Relaxed surfaces of F3NMgH4 (I4/mcm)

Miller indices refer to the conventional cell with roughly a = 5.7 Å, c = 8.0 Å. A slab's termination, or an adsorbate's site, needn't be the most stable one. Unless it was free, the lattice is the bulk crystal's, which may come from another functional.

A (001) slab (18 F, 24 H, 6 Mg and 6 N atoms), relaxed in r2SCAN with the first 18 atoms held:
54
Lattice="5.7948 0 0 0 5.7948 0 0 0 24.8015" pbc="T T F"
H 3.485 0.588 11.114
H 0.588 2.31 11.114
H 5.207 3.485 11.114
H 2.31 5.207 11.114
F 0 0 11.71
N 2.897 0 11.71
N 0 2.897 11.71
F 2.897 2.897 11.71
H 2.31 0.588 12.306
H 5.207 2.31 12.306
H 0.588 3.485 12.306
H 3.485 5.207 12.306
Mg 0 0 13.687
F 1.486 1.412 13.687
F 4.383 1.486 13.687
Mg 2.897 2.897 13.687
F 1.412 4.309 13.687
F 4.309 4.383 13.687
H 0.383 3.274 6.892
H 3.28 5.419 6.892
N 2.84 0.091 7.676
H 3.023 1.116 7.664
H 0.125 1.782 7.664
N 5.738 2.807 7.676
H 4.705 2.95 7.681
H 1.807 5.742 7.681
F 0.135 0.085 7.753
F 3.033 2.813 7.753
H 0.349 3.213 8.527
H 3.246 5.479 8.527
Mg 0.004 0.019 9.74
Mg 2.902 2.878 9.74
F 1.419 4.307 9.689
F 4.317 4.386 9.689
F 4.342 1.432 9.761
F 1.444 1.466 9.761
H 2.311 0.586 15.134
H 5.208 2.311 15.134
H 0.586 3.484 15.134
H 3.484 5.208 15.134
F 0 0 15.651
N 2.897 0 15.733
N 0 2.897 15.733
F 2.897 2.897 15.651
H 3.48 0.583 16.342
H 0.583 2.315 16.342
H 5.212 3.48 16.342
H 2.314 5.212 16.342
Mg 0 0 17.569
Mg 2.897 2.897 17.569
F 4.312 1.414 17.714
F 1.414 1.483 17.714
F 4.381 4.312 17.714
F 1.483 4.381 17.714

A (112) slab (24 F, 32 H, 8 Mg and 8 N atoms), relaxed in r2SCAN:
72
Lattice="5.6944 0 0 0 8.1951 0 0 0 25.7016" pbc="T T F"
F 4.577 0.004 7.259
F 1.642 4.073 7.28
H 2.557 2.724 7.649
H 2.561 5.451 7.633
H 3.644 6.839 7.626
H 3.649 1.339 7.654
N 3.103 2.033 8.207
N 3.107 6.144 8.185
F 0.256 6.133 8.621
F 0.259 2.035 8.687
Mg 0.444 4.12 8.733
Mg 0.067 8.15 8.726
H 2.459 1.532 8.822
H 3.748 2.546 8.813
H 3.763 5.638 8.784
H 2.467 6.645 8.805
F 4.475 4.087 9.799
F 1.713 8.145 9.852
F 4.505 8.177 10.123
F 1.693 4.13 10.163
H 0.133 2.044 10.432
H 0.736 6.965 11.049
H 0.762 5.313 11.098
H 4.996 6.146 11.267
Mg 3.107 0.018 11.427
N 0.315 2.037 11.441
F 3.108 2.044 11.405
Mg 3.188 4.067 11.411
F 3.204 6.135 11.437
N 0.305 6.148 11.474
H 1.329 2.056 11.587
H 5.609 1.197 11.859
H 5.582 2.853 11.89
H 0.433 6.182 12.49
F 4.687 4.051 12.771
F 1.703 8.179 12.788
F 4.564 0.047 12.931
F 1.853 4.114 12.914
H 3.123 6.111 13.212
H 3.669 1.244 13.812
H 3.642 2.9 13.842
H 2.227 2.041 14.115
N 3.251 6.145 14.228
Mg 0.368 0.031 14.291
F 0.449 2.054 14.296
N 3.241 2.061 14.26
Mg 0.449 4.079 14.275
F 0.352 6.158 14.264
H 4.254 6.146 14.434
H 2.795 6.98 14.604
H 2.821 5.327 14.653
H 3.423 2.053 15.27
F 1.863 8.162 15.539
F 4.745 4.116 15.578
F 1.843 4.147 15.849
F 4.775 0.01 15.903
H 5.503 1.551 16.888
H 1.097 2.565 16.88
H 1.089 5.648 16.897
H 5.488 6.655 16.917
F 3.297 2.063 17.015
Mg 3.489 4.142 16.975
Mg 3.112 8.173 16.968
F 3.3 6.16 17.08
N 0.453 2.064 17.495
N 0.449 6.149 17.517
H 5.602 2.759 18.048
H 0.999 1.374 18.053
H 5.607 5.453 18.076
H 0.995 6.841 18.069
F 1.914 0.024 18.422
F 4.674 4.094 18.443

A (100) slab (24 F, 32 H, 8 Mg and 8 N atoms), relaxed in r2SCAN:
72
Lattice="5.7948 0 0 0 7.9086 0 0 0 25.8357" pbc="T T F"
F 1.382 0 7.26
F 4.412 3.954 7.26
H 2.325 1.306 7.64
H 3.47 2.648 7.64
H 3.47 5.26 7.64
H 2.325 6.603 7.64
N 2.897 1.977 8.197
N 2.897 5.931 8.197
F 0 1.977 8.638
F 0 5.931 8.638
Mg 0.175 0 8.721
Mg 5.62 3.954 8.721
H 3.521 1.443 8.808
H 2.274 2.511 8.808
H 2.274 5.398 8.808
H 3.521 6.465 8.808
F 4.299 0 9.832
F 1.495 3.954 9.832
F 1.466 0 10.148
F 4.329 3.954 10.148
H 0.663 1.465 10.932
H 5.132 2.489 10.932
H 5.132 5.42 10.932
H 0.663 6.443 10.932
Mg 2.977 0 11.409
F 2.897 1.977 11.431
Mg 2.818 3.954 11.409
F 2.897 5.931 11.431
N 0 1.977 11.515
N 0 5.931 11.515
H 5.283 1.313 12.105
H 0.512 2.641 12.105
H 0.512 5.268 12.105
H 5.283 6.595 12.105
F 4.432 0 12.843
F 1.363 3.954 12.843
F 1.535 0 12.992
F 4.26 3.954 12.992
H 2.386 1.313 13.73
H 3.409 2.641 13.73
H 3.409 5.268 13.73
H 2.386 6.595 13.73
N 2.897 1.977 14.321
N 2.897 5.931 14.321
Mg 0.079 0 14.427
F 0 1.977 14.404
Mg 5.715 3.954 14.427
F 0 5.931 14.404
H 3.56 1.465 14.904
H 2.235 2.489 14.904
H 2.235 5.42 14.904
H 3.56 6.443 14.904
F 4.363 0 15.687
F 1.432 3.954 15.687
F 1.402 0 16.003
F 4.393 3.954 16.003
H 0.623 1.443 17.027
H 5.172 2.511 17.027
H 5.172 5.398 17.027
H 0.623 6.465 17.027
Mg 3.072 0 17.115
Mg 2.722 3.954 17.115
F 2.897 1.977 17.198
F 2.897 5.931 17.198
N 0 1.977 17.639
N 0 5.931 17.639
H 5.222 1.306 18.196
H 0.573 2.648 18.196
H 0.573 5.26 18.196
H 5.222 6.603 18.196
F 4.28 0 18.575
F 1.515 3.954 18.575
